Relaxed structures: Pm-3m RuAl(110) on R-3m Sb2Te3(0001)

5 cells of RuAl(110) on 4 of Sb2Te3(0001), with [1-10] along [1-210]; the film is strained by +1.7% and −0.4% in the plane and −0.1% along its normal. The learned potential PET-MAD placed the film on the substrate, for up to three pairs of terminations. DFT then relaxed up to 6 Å on each side of the interface, with the rest of the substrate held and the rest of the film rigid, and the same atoms of each slab alone.

The strained slab of Pm-3m RuAl(110) alone (30 Al and 30 Ru atoms), relaxed in r2SCAN+rVV10:
60
Lattice="4.2821 0 0 0 14.8335 0 0 0 24" pbc="T T F"
Ru 3.271 0.66 6.767
Al 1.13 2.144 6.803
Ru 3.271 3.628 6.767
Al 1.13 5.111 6.804
Ru 3.271 6.594 6.767
Al 1.129 8.078 6.803
Ru 3.271 9.561 6.767
Al 1.129 11.044 6.803
Ru 3.27 12.528 6.767
Al 1.129 14.011 6.804
Al 3.271 2.144 8.849
Al 3.271 5.111 8.849
Al 3.271 8.077 8.849
Al 3.271 11.044 8.849
Al 3.271 14.011 8.849
Ru 1.13 0.661 8.874
Ru 1.13 3.627 8.874
Ru 1.13 6.594 8.874
Ru 1.13 9.561 8.874
Ru 1.13 12.527 8.874
Ru 3.27 0.66 10.943
Ru 3.27 3.627 10.943
Ru 3.27 6.594 10.943
Ru 3.27 9.561 10.943
Ru 3.27 12.527 10.943
Al 1.129 2.144 10.954
Al 1.129 5.111 10.954
Al 1.129 8.077 10.954
Al 1.129 11.044 10.954
Al 1.129 14.011 10.954
Al 3.269 2.144 13.038
Al 3.269 5.11 13.038
Al 3.269 8.077 13.038
Al 3.269 11.044 13.038
Al 3.269 14.01 13.038
Ru 1.129 0.66 13.054
Ru 1.129 3.627 13.054
Ru 1.129 6.594 13.054
Ru 1.129 9.561 13.054
Ru 1.129 12.527 13.054
Ru 3.27 0.66 15.118
Al 1.129 2.143 15.147
Ru 3.27 3.627 15.118
Al 1.129 5.11 15.147
Ru 3.27 6.594 15.118
Al 1.129 8.077 15.147
Ru 3.27 9.56 15.118
Al 1.129 11.043 15.147
Ru 3.27 12.527 15.118
Al 1.129 14.01 15.147
Ru 1.128 0.662 17.209
Al 3.269 2.145 17.188
Ru 1.128 3.628 17.209
Al 3.269 5.112 17.188
Ru 1.128 6.595 17.209
Al 3.269 8.079 17.188
Ru 1.128 9.562 17.209
Al 3.269 11.045 17.188
Ru 1.128 12.528 17.209
Al 3.269 14.012 17.188
